Relaxed structures: GaSb/Hg0.25Cd0.75Se on GaSb(110)

Each layer is strained to the substrate's lattice, and an alloy is one quasirandom cell.

A superlattice of the two layers (Cd24Ga32Hg8Sb32Se32), relaxed in r2SCAN:
128
Lattice="8.6394 0 0 0 12.218 0 0 0 34.6569" pbc="T T T"
Ga -0.001 0.13 1.098
Ga 4.32 0.129 1.098
Sb 2.16 4.739 1.093
Sb 6.479 4.739 1.094
Ga 0 6.239 1.097
Ga 4.32 6.239 1.097
Sb 2.16 10.849 1.095
Sb 6.479 10.847 1.093
Sb 0 1.742 3.207
Sb 4.319 1.741 3.209
Sb 0 7.849 3.209
Sb 4.319 7.849 3.208
Ga 2.16 3.27 3.27
Ga 6.479 3.27 3.271
Ga 2.16 9.378 3.271
Ga 6.479 9.378 3.27
Ga 0 0.204 5.367
Ga 4.319 0.204 5.37
Sb 2.16 4.787 5.427
Sb 6.479 4.788 5.427
Ga 0 6.313 5.371
Ga 4.319 6.313 5.37
Sb 2.16 10.896 5.428
Sb 6.479 10.896 5.427
Sb -0.001 1.733 7.532
Sb 4.319 1.731 7.539
Sb -0.001 7.841 7.539
Sb 4.319 7.84 7.537
Ga 2.16 3.259 7.583
Ga 6.479 3.259 7.583
Ga 2.16 9.367 7.584
Ga 6.479 9.367 7.584
Ga -0.001 0.203 9.686
Ga 4.319 0.204 9.698
Sb 2.159 4.788 9.741
Sb 6.479 4.788 9.741
Ga 0 6.316 9.699
Ga 4.319 6.315 9.697
Sb 2.159 10.896 9.742
Sb 6.48 10.895 9.742
Sb 8.638 1.736 11.837
Sb 4.319 7.849 11.848
Sb 4.319 1.733 11.854
Ga 2.161 3.26 11.907
Ga 6.477 3.261 11.906
Sb -0.001 7.843 11.858
Ga 2.158 9.371 11.91
Ga 6.48 9.372 11.912
Ga -0.001 0.194 13.974
Ga 4.319 0.222 14.014
Ga 0 6.329 14.018
Ga 4.319 6.339 14.006
Sb 2.164 4.804 14.065
Sb 6.474 4.805 14.064
Sb 2.166 10.902 14.077
Sb 6.473 10.901 14.08
Sb -0.001 1.761 16.086
Sb 4.32 1.669 16.205
Ga 2.196 3.211 16.189
Ga 6.443 3.211 16.187
Sb 0 7.798 16.191
Sb 4.318 7.793 16.19
Ga 2.161 9.296 16.195
Ga 6.477 9.294 16.197
Hg 8.634 0.024 18.135
Se 2.16 4.429 18.334
Se 6.48 4.426 18.331
Cd 0.001 6.019 18.304
Cd 4.32 6.02 18.312
Se 2.143 10.542 18.322
Se 6.495 10.527 18.335
Cd 4.325 12.092 18.316
Hg 2.146 2.812 20.519
Hg 6.493 2.812 20.518
Hg 2.158 8.938 20.488
Cd 6.488 8.955 20.498
Se 0 1.261 20.556
Se 4.32 1.277 20.571
Se 4.342 7.409 20.571
Se 8.623 7.398 20.572
Se 2.162 4.375 22.695
Se 6.478 4.373 22.695
Cd 0 5.896 22.749
Cd 4.32 5.901 22.743
Se 2.162 10.472 22.692
Se 6.478 10.465 22.681
Cd 8.638 11.991 22.74
Cd 4.322 11.998 22.753
Se -0.001 1.32 24.884
Se 4.32 1.311 24.907
Cd 2.163 2.844 24.855
Cd 6.477 2.844 24.855
Se 4.321 7.42 24.906
Se 8.638 7.422 24.908
Cd 2.16 8.946 24.851
Cd 6.48 8.953 24.852
Se 2.16 4.381 27.016
Se 6.48 4.379 27.016
Se 2.174 10.474 27.016
Se 6.462 10.459 27.033
Cd 0 5.909 27.084
Cd 4.32 5.908 27.083
Cd 4.324 12.018 27.082
Hg 8.634 12.015 27.079
Hg 2.162 2.857 29.19
Hg 6.477 2.857 29.192
Hg 2.165 8.951 29.19
Cd 6.482 8.953 29.198
Se 0 1.298 29.278
Se 4.32 1.288 29.267
Se 4.339 7.399 29.268
Se 8.627 7.404 29.266
Se 2.16 4.371 31.392
Se 6.48 4.369 31.394
Cd 0.001 5.89 31.442
Cd 4.32 5.888 31.445
Se 2.161 10.473 31.388
Se 6.479 10.465 31.37
Cd 4.323 11.99 31.443
Cd 8.637 11.987 31.444
Se 0 1.363 33.606
Se 4.32 1.363 33.606
Cd 2.16 2.955 33.637
Cd 6.48 2.955 33.64
Se 4.32 7.477 33.609
Se 8.639 7.477 33.609
Cd 2.16 9.067 33.64
Cd 6.48 9.072 33.633
